Relaxed surfaces of N12Sr9Be4Ti2Ba (P4/nmm)

Miller indices refer to the conventional cell with roughly a = 3.8 Å, c = 63.5 Å. A slab's termination, or an adsorbate's site, needn't be the most stable one. Unless it was free, the lattice is the bulk crystal's, which may come from another functional.

A (001) slab (2 Ba, 8 Be, 24 N, 18 Sr and 4 Ti atoms), relaxed in r2SCAN:
56
Lattice="3.8547 0 0 0 3.8547 0 0 0 76.4522" pbc="T T F"
Ba 0.964 0.964 7.789
N 2.891 2.891 8.351
Be 2.891 2.891 9.888
N 2.891 2.891 11.428
Sr 0.964 0.964 11.633
Sr 2.891 2.891 13.955
N 0.964 0.964 14.223
Be 0.964 0.964 15.762
N 0.964 0.964 17.306
Sr 2.891 2.891 17.512
Sr 0.964 0.964 19.916
N 2.891 2.891 20.074
Ti 2.891 2.891 21.9
N 2.891 0.964 22.574
N 0.964 2.891 22.574
Ti 0.964 0.964 23.242
N 0.964 0.964 25.072
Sr 2.891 2.891 25.218
Sr 0.964 0.964 27.621
N 2.891 2.891 27.846
Be 2.891 2.891 29.387
N 2.891 2.891 30.929
Sr 0.964 0.964 31.181
Sr 2.891 2.891 33.485
N 0.964 0.964 33.741
Be 0.964 0.964 35.281
N 0.964 0.964 36.822
Sr 2.891 2.891 37.073
Sr 0.964 0.964 39.38
N 2.891 2.891 39.63
Be 2.891 2.891 41.171
N 2.891 2.891 42.711
Sr 0.964 0.964 42.967
Sr 2.891 2.891 45.271
N 0.964 0.964 45.523
Be 0.964 0.964 47.066
N 0.964 0.964 48.606
Sr 2.891 2.891 48.831
Sr 0.964 0.964 51.234
N 2.891 2.891 51.38
Ti 2.891 2.891 53.21
N 2.891 0.964 53.878
N 0.964 2.891 53.878
Ti 0.964 0.964 54.552
N 0.964 0.964 56.378
Sr 2.891 2.891 56.536
Sr 0.964 0.964 58.94
N 2.891 2.891 59.146
Be 2.891 2.891 60.69
N 2.891 2.891 62.229
Sr 0.964 0.964 62.497
Sr 2.891 2.891 64.819
N 0.964 0.964 65.025
Be 0.964 0.964 66.564
N 0.964 0.964 68.101
Ba 2.891 2.891 68.663

A (110) slab (8 Ba, 32 Be, 96 N, 72 Sr and 16 Ti atoms), relaxed in r2SCAN with the first 108 atoms held:
224
Lattice="5.4513 0 0 0 63.1759 0 0 0 26.7027" pbc="T T F"
Sr 2.726 1.153 11.989
N 0 1.406 11.989
Be 0 2.946 11.989
N 0 4.487 11.989
Sr 2.726 4.741 11.989
Sr 0 7.044 11.989
N 2.726 7.301 11.989
Be 2.726 8.843 11.989
N 2.726 10.384 11.989
Sr 0 10.602 11.989
Sr 2.726 13.005 11.989
N 0 13.157 11.989
Ti 0 14.985 11.989
Ti 2.726 16.327 11.989
N 2.726 18.156 11.989
Sr 0 18.308 11.989
Sr 2.726 20.71 11.989
N 0 20.928 11.989
Be 0 22.469 11.989
N 0 24.012 11.989
Sr 2.726 24.263 11.989
Sr 0 26.577 11.989
N 2.726 26.815 11.989
Be 2.726 28.35 11.989
N 2.726 29.888 11.989
Ba 0 30.326 11.989
Ba 2.726 32.85 11.989
N 0 33.288 11.989
Be 0 34.826 11.989
N 0 36.361 11.989
Sr 2.726 36.599 11.989
Sr 0 38.912 11.989
N 2.726 39.164 11.989
Be 2.726 40.706 11.989
N 2.726 42.248 11.989
Sr 0 42.465 11.989
Sr 2.726 44.868 11.989
N 0 45.02 11.989
Ti 0 46.848 11.989
Ti 2.726 48.191 11.989
N 2.726 50.019 11.989
Sr 0 50.171 11.989
Sr 2.726 52.574 11.989
N 0 52.791 11.989
Be 0 54.333 11.989
N 0 55.875 11.989
Sr 2.726 56.132 11.989
Sr 0 58.435 11.989
N 2.726 58.689 11.989
Be 2.726 60.23 11.989
N 2.726 61.77 11.989
Sr 0 62.023 11.989
N 1.363 15.656 13.351
N 4.089 15.656 13.351
N 1.363 47.52 13.351
N 4.089 47.52 13.351
Sr 0 1.153 14.714
N 2.726 1.406 14.714
Be 2.726 2.946 14.714
N 2.726 4.487 14.714
Sr 0 4.741 14.714
Sr 2.726 7.044 14.714
N 0 7.301 14.714
Be 0 8.843 14.714
N 0 10.384 14.714
Sr 2.726 10.602 14.714
Sr 0 13.005 14.714
N 2.726 13.157 14.714
Ti 2.726 14.985 14.714
Ti 0 16.327 14.714
N 0 18.156 14.714
Sr 2.726 18.308 14.714
Sr 0 20.71 14.714
N 2.726 20.928 14.714
Be 2.726 22.469 14.714
N 2.726 24.012 14.714
Sr 0 24.263 14.714
Sr 2.726 26.577 14.714
N 0 26.815 14.714
Be 0 28.35 14.714
N 0 29.888 14.714
Ba 2.726 30.326 14.714
Ba 0 32.85 14.714
N 2.726 33.288 14.714
Be 2.726 34.826 14.714
N 2.726 36.361 14.714
Sr 0 36.599 14.714
Sr 2.726 38.912 14.714
N 0 39.164 14.714
Be 0 40.706 14.714
N 0 42.248 14.714
Sr 2.726 42.465 14.714
Sr 0 44.868 14.714
N 2.726 45.02 14.714
Ti 2.726 46.848 14.714
Ti 0 48.191 14.714
N 0 50.019 14.714
Sr 2.726 50.171 14.714
Sr 0 52.574 14.714
N 2.726 52.791 14.714
Be 2.726 54.333 14.714
N 2.726 55.875 14.714
Sr 0 56.132 14.714
Sr 2.726 58.435 14.714
N 0 58.689 14.714
Be 0 60.23 14.714
N 0 61.77 14.714
Sr 2.726 62.023 14.714
N 1.371 15.673 8.112
N 1.354 47.503 8.112
Ba 2.726 30.414 9.066
Ba 0 32.762 9.066
Sr 5.42 12.905 9.192
Sr 2.757 18.426 9.189
Be 0 28.456 9.219
N 0 30.016 9.243
N 2.726 33.16 9.243
Be 2.726 34.72 9.219
Sr 5.42 44.75 9.189
Sr 2.757 50.271 9.192
Sr 0 1.089 9.342
Be 2.726 2.939 9.27
Sr 0 4.791 9.344
Sr 2.725 6.961 9.331
Be 5.435 8.821 9.263
Ti 2.564 14.901 9.326
Ti 0.167 16.426 9.325
Be 2.742 22.528 9.26
Sr 0.001 24.406 9.326
Sr 2.725 38.77 9.326
Be 5.435 40.648 9.26
Ti 2.559 46.75 9.325
Ti 0.162 48.274 9.326
Be 2.742 54.355 9.263
Sr 0.001 56.215 9.331
Sr 2.726 58.385 9.344
Be 0 60.237 9.27
Sr 2.726 62.087 9.342
N 2.726 1.394 9.393
N 2.726 4.485 9.396
N 0.001 7.273 9.392
N 5.422 10.366 9.391
Sr 2.694 10.601 9.381
N 2.621 13.066 9.403
N 0.106 18.261 9.405
Sr 0.031 20.735 9.388
N 2.755 20.98 9.395
N 2.726 24.08 9.382
Sr 2.726 26.585 9.377
N 0 26.915 9.398
N 2.726 36.261 9.398
Sr 0 36.59 9.377
N 0 39.096 9.382
N 5.422 42.196 9.395
Sr 2.695 42.441 9.388
N 2.619 44.915 9.405
N 0.105 50.11 9.403
Sr 0.031 52.575 9.381
N 2.756 52.81 9.391
N 2.725 55.903 9.392
N 0 58.691 9.396
N 0 61.782 9.393
N 4.09 15.66 10.434
N 4.087 47.516 10.434
N 1.362 15.656 10.704
N 1.363 47.52 10.704
N 4.088 15.656 15.998
N 4.089 47.52 15.998
N 1.364 15.66 16.268
N 1.361 47.516 16.268
N 0 1.394 17.309
N 0 4.485 17.307
N 2.726 7.273 17.311
N 2.696 10.366 17.312
Sr 5.42 10.601 17.322
N 5.347 13.066 17.3
N 2.832 18.261 17.298
Sr 2.757 20.735 17.315
N 0.029 20.98 17.308
N 0 24.08 17.32
Sr 0 26.585 17.326
N 2.725 26.915 17.305
N 0 36.261 17.305
Sr 2.725 36.59 17.326
N 2.726 39.096 17.32
N 2.696 42.196 17.308
Sr 5.42 42.441 17.315
N 5.345 44.915 17.298
N 2.83 50.11 17.3
Sr 2.757 52.575 17.322
N 0.03 52.81 17.312
N 5.451 55.903 17.311
N 2.725 58.691 17.307
N 2.726 61.782 17.309
Sr 2.726 1.089 17.361
Be 0 2.939 17.433
Sr 2.725 4.791 17.358
Sr 5.451 6.961 17.372
Be 2.71 8.821 17.439
Ti 5.289 14.901 17.377
Ti 2.892 16.426 17.377
Be 0.016 22.528 17.442
Sr 2.727 24.406 17.376
Sr 5.45 38.77 17.376
Be 2.71 40.648 17.442
Ti 5.285 46.75 17.377
Ti 2.888 48.274 17.377
Be 0.016 54.355 17.439
Sr 2.727 56.215 17.372
Sr 0 58.385 17.358
Be 2.726 60.237 17.433
Sr 0 62.087 17.361
Sr 2.694 12.905 17.511
Sr 0.031 18.426 17.514
Be 2.725 28.456 17.484
N 2.725 30.016 17.46
N 0 33.16 17.46
Be 0 34.72 17.484
Sr 2.695 44.75 17.514
Sr 0.031 50.271 17.511
Ba 0 30.414 17.637
Ba 2.726 32.762 17.637
N 4.097 15.673 18.59
N 4.08 47.503 18.59

A (105) slab (6 Ba, 24 Be, 72 N, 54 Sr and 12 Ti atoms), relaxed in r2SCAN with the first 71 atoms held:
168
Lattice="3.8547 0 0 0 66.0504 0 0 0 27.967" pbc="T T F"
Sr 2.891 2.566 11.72
N 2.891 28.869 11.684
N 0.964 35.622 11.73
N 0.964 22.685 11.813
Sr 0.964 62.417 11.844
N 2.891 16.522 11.948
Sr 2.891 56.22 11.968
Sr 0.964 49.956 12.072
N 0.964 11.178 12.333
Sr 2.891 44.321 12.368
N 2.891 5.015 12.467
Ba 2.891 31.701 12.548
Sr 0.964 38.063 12.474
Sr 0.964 25.139 12.561
N 0.964 64.864 12.59
Sr 2.891 18.966 12.693
N 2.891 58.666 12.715
N 0.964 52.462 12.837
Be 2.891 6.49 12.917
Ti 0.964 12.927 12.866
Be 0.964 0.287 13.04
N 2.891 13.569 13.062
N 0.964 46.857 13.142
Be 2.891 60.139 13.164
Ti 2.891 47.499 13.338
Be 0.964 53.936 13.287
N 2.891 7.964 13.367
N 0.964 1.761 13.489
Sr 0.964 41.461 13.511
Sr 2.891 35.288 13.643
N 2.891 61.613 13.614
Sr 2.891 22.364 13.73
Ba 0.964 28.725 13.656
N 0.964 55.412 13.737
Sr 0.964 16.105 13.836
N 2.891 49.248 13.871
Sr 2.891 10.47 14.132
Sr 0.964 4.207 14.236
N 0.964 43.905 14.256
N 2.891 37.741 14.391
Sr 2.891 64.06 14.36
N 2.891 24.804 14.474
N 0.964 31.558 14.52
Sr 0.964 57.86 14.484
N 0.964 18.611 14.6
Sr 2.891 51.692 14.617
Be 2.891 39.216 14.841
Ti 0.964 45.653 14.79
N 0.964 13.007 14.905
Be 2.891 26.272 14.922
Be 0.964 20.086 15.05
Be 0.964 33.029 14.969
N 2.891 46.295 14.986
Ti 2.891 13.649 15.101
Sr 0.964 7.61 15.274
N 2.891 40.69 15.291
Sr 2.891 1.441 15.407
N 2.891 27.744 15.371
N 0.964 34.497 15.416
N 0.964 21.561 15.5
Sr 0.964 61.292 15.531
N 2.891 15.397 15.635
Sr 2.891 55.095 15.655
Sr 0.964 48.831 15.759
N 0.964 10.054 16.019
Sr 2.891 43.196 16.055
N 2.891 3.89 16.154
Sr 0.964 24.014 16.248
Ba 2.891 30.577 16.235
Sr 0.964 36.938 16.161
N 0.964 63.739 16.277
Sr 0.964 9.889 8.111
Sr 2.891 3.8 8.227
Sr 0.964 63.667 8.359
Sr 2.891 57.452 8.485
Sr 0.964 51.189 8.669
N 0.964 12.235 8.873
N 2.891 6.085 9.083
Be 2.891 7.596 9.183
Ti 0.964 13.988 9.21
N 0.964 65.947 9.212
Be 0.964 1.413 9.287
N 2.891 14.776 9.318
N 2.891 59.737 9.335
N 0.964 48.117 9.358
Be 2.891 61.257 9.408
N 2.891 9.147 9.49
N 0.964 53.517 9.462
Be 0.964 55.038 9.535
N 0.964 2.964 9.594
Ti 2.891 48.539 9.705
N 2.891 62.807 9.719
N 0.964 56.591 9.85
Sr 0.964 42.592 9.994
Ba 0.964 29.921 10.122
N 2.891 50.397 10.071
Sr 2.891 36.411 10.218
Sr 0.964 17.307 10.302
Sr 2.891 23.487 10.317
Sr 2.891 11.636 10.462
Sr 0.964 5.392 10.58
Sr 2.891 65.263 10.706
N 0.964 44.93 10.781
Sr 0.964 59.065 10.819
N 2.891 25.827 11.046
N 0.964 32.57 10.998
N 2.891 38.716 10.959
Ti 0.964 46.708 11.022
Sr 2.891 52.887 10.971
Be 2.891 40.237 11.064
N 0.964 14.107 11.177
N 0.964 19.638 11.174
Be 2.891 27.337 11.23
Ti 2.891 14.778 11.349
Be 0.964 34.082 11.263
N 2.891 47.466 11.279
Be 0.964 21.148 11.378
N 2.891 41.794 11.371
Sr 0.964 8.711 11.621
Sr 2.891 17.877 16.343
Be 2.891 5.428 16.59
Ti 0.964 11.799 16.619
N 2.891 57.564 16.632
Be 0.964 65.278 16.702
N 2.891 6.937 16.792
N 2.891 12.469 16.789
N 0.964 45.665 16.848
N 0.964 51.331 16.752
N 0.964 0.741 16.904
Be 2.891 59.12 16.945
Be 0.964 52.889 17.048
N 2.891 60.643 17.044
Sr 0.964 40.24 17.14
Ti 2.891 46.431 17.109
N 0.964 54.408 17.14
Sr 2.891 34.009 17.274
Sr 2.891 21.212 17.403
N 2.891 48.208 17.351
Sr 0.964 14.952 17.504
Ba 0.964 27.493 17.464
Sr 0.964 3.076 17.65
Sr 2.891 9.27 17.664
Sr 2.891 62.943 17.784
Sr 0.964 56.701 17.995
N 0.964 42.73 18.062
Sr 2.891 50.543 18.135
N 2.891 36.479 18.308
N 2.891 23.67 18.396
Ti 0.964 44.591 18.425
N 0.964 17.455 18.478
N 0.964 11.809 18.649
N 0.964 30.134 18.595
Be 2.891 38.041 18.603
N 2.891 39.568 18.635
N 0.964 33.238 18.734
Ti 2.891 12.598 18.755
Be 0.964 19.008 18.787
Be 2.891 25.198 18.824
Be 0.964 31.713 18.786
N 2.891 45.019 18.767
N 0.964 20.52 18.894
N 2.891 14.352 19.089
N 2.891 26.705 19.054
Sr 2.891 41.905 19.443
Sr 0.964 35.557 19.615
Sr 0.964 22.816 19.76
Sr 2.891 16.705 19.852
Ba 2.891 29.169 20.07

A (103) slab (6 Ba, 24 Be, 72 N, 54 Sr and 12 Ti atoms), relaxed in r2SCAN with the first 75 atoms held:
168
Lattice="3.8547 0 0 0 64.2255 0 0 0 29.2108" pbc="T T F"
N 2.891 5.967 12.153
Sr 0.964 17.141 12.239
Be 2.891 27.366 12.151
Sr 0.964 38.103 12.157
N 2.891 49.375 12.261
Be 2.891 7.484 12.43
N 2.891 28.879 12.428
Sr 0.964 61.53 12.526
N 2.891 9 12.708
N 0.964 19.718 12.71
Sr 2.891 51.888 12.721
Sr 0.964 41.598 12.797
Be 0.964 21.235 12.988
Ba 2.891 31.792 12.961
N 0.964 64.047 12.987
Sr 2.891 11.578 13.18
Be 0.964 1.336 13.264
N 0.964 22.752 13.266
N 0.964 44.111 13.257
Sr 2.891 55.388 13.361
N 0.964 2.852 13.542
Sr 2.891 35.481 13.636
Ti 0.964 45.909 13.586
N 0.964 14.186 13.657
Sr 0.964 25.275 13.727
N 2.891 46.569 13.707
Ti 2.891 14.846 13.778
N 2.891 57.904 13.822
Sr 0.964 5.367 14.002
N 2.891 16.644 14.107
N 2.891 38.004 14.098
Be 2.891 59.419 14.099
Sr 0.964 49.178 14.184
Ba 0.964 28.963 14.403
Be 2.891 39.521 14.376
N 2.891 60.934 14.377
Sr 0.964 8.867 14.643
Sr 2.891 19.157 14.567
N 2.891 41.037 14.653
N 0.964 51.755 14.656
Sr 2.891 63.451 14.837
N 0.964 31.876 14.936
Be 0.964 53.271 14.933
N 0.964 11.38 15.103
Sr 2.891 43.614 15.125
Sr 2.891 22.652 15.207
Be 0.964 33.39 15.213
N 0.964 54.788 15.211
Ti 0.964 13.179 15.432
Sr 2.891 2.755 15.483
N 0.964 34.899 15.489
N 2.891 13.839 15.553
N 0.964 46.222 15.602
N 2.891 25.162 15.666
Ti 2.891 46.883 15.723
Sr 0.964 57.307 15.672
N 2.891 5.273 15.944
Be 2.891 26.672 15.943
Sr 0.964 37.409 15.949
Sr 0.964 16.447 16.03
N 2.891 48.681 16.052
Be 2.891 6.79 16.222
N 2.891 28.185 16.22
Sr 0.964 60.836 16.318
N 2.891 8.306 16.5
N 0.964 19.024 16.502
Sr 2.891 51.194 16.513
Sr 0.964 40.904 16.588
Be 0.964 20.541 16.78
Ba 2.891 31.098 16.753
N 0.964 63.353 16.779
Sr 2.891 10.883 16.971
N 0.964 43.417 17.048
Be 0.964 0.642 17.056
N 0.964 22.058 17.057
Sr 2.891 4.332 8.066
N 2.891 6.688 8.688
Be 2.891 8.238 8.684
Sr 0.964 62.386 8.922
N 2.891 9.704 9.201
Sr 0.964 42.318 9.204
Be 0.964 2.046 9.401
Sr 2.891 12.14 9.437
N 0.964 0.529 9.519
N 0.964 3.624 9.526
N 0.964 44.735 9.709
N 0.964 14.901 9.791
Ti 0.964 46.522 9.837
N 2.891 47.305 9.85
Sr 2.891 56.184 9.762
Sr 2.891 36.183 10.025
Ti 2.891 15.612 10.059
Sr 0.964 6.169 10.234
Be 2.891 60.085 10.237
N 2.891 58.563 10.343
N 2.891 61.663 10.365
Be 2.891 40.101 10.526
Sr 0.964 49.979 10.528
N 2.891 17.328 10.584
N 2.891 38.579 10.603
N 2.891 41.684 10.648
Ba 0.964 29.736 10.685
Sr 0.964 9.526 10.828
Sr 2.891 19.69 10.903
Sr 2.891 0.005 11.072
N 0.964 52.349 11.135
Be 0.964 53.878 11.065
N 0.964 12.099 11.207
N 0.964 55.461 11.213
N 0.964 32.315 11.251
Be 0.964 33.855 11.259
Sr 2.891 44.351 11.342
N 0.964 35.438 11.464
Ti 0.964 13.909 11.555
Sr 2.891 23.555 11.557
Sr 2.891 3.451 11.666
N 2.891 14.584 11.73
N 0.964 46.878 11.772
Ti 2.891 47.574 11.865
Sr 0.964 58.07 11.889
N 2.891 25.84 12.17
N 0.964 2.17 17.042
Sr 2.891 54.647 17.135
Sr 2.891 34.652 17.411
Ti 0.964 45.216 17.446
N 0.964 13.449 17.48
Sr 0.964 24.619 17.526
N 2.891 45.909 17.538
Sr 0.964 4.463 17.657
Ti 2.891 14.123 17.66
N 2.891 57.235 17.833
N 2.891 60.343 17.89
N 2.891 15.936 18.009
Sr 0.964 48.434 17.97
Be 2.891 58.818 17.966
N 2.891 37.28 18.119
N 2.891 40.402 18.163
Sr 0.964 8.338 18.309
Ba 0.964 28.202 18.325
Be 2.891 38.872 18.254
Sr 2.891 18.524 18.376
Sr 2.891 62.707 18.379
N 0.964 10.701 18.625
N 0.964 51.051 18.661
N 0.964 54.147 18.696
Sr 2.891 42.798 18.774
Be 0.964 52.631 18.78
N 0.964 34.094 18.944
Sr 2.891 21.906 18.976
Ti 0.964 12.419 19.149
N 0.964 30.988 19.15
Be 0.964 32.579 19.161
Sr 0.964 56.528 19.279
N 2.891 13.127 19.417
Sr 0.964 36.512 19.533
N 0.964 45.465 19.46
Ti 2.891 46.252 19.477
N 2.891 48.035 19.61
N 2.891 24.494 19.695
Sr 0.964 15.921 19.772
Be 2.891 26.059 19.94
N 0.964 18.368 20.008
N 2.891 27.59 19.978
Sr 2.891 50.448 20.114
Be 0.964 19.837 20.52
N 0.964 21.391 20.521
Ba 2.891 30.169 20.714
Sr 0.964 23.754 21.147
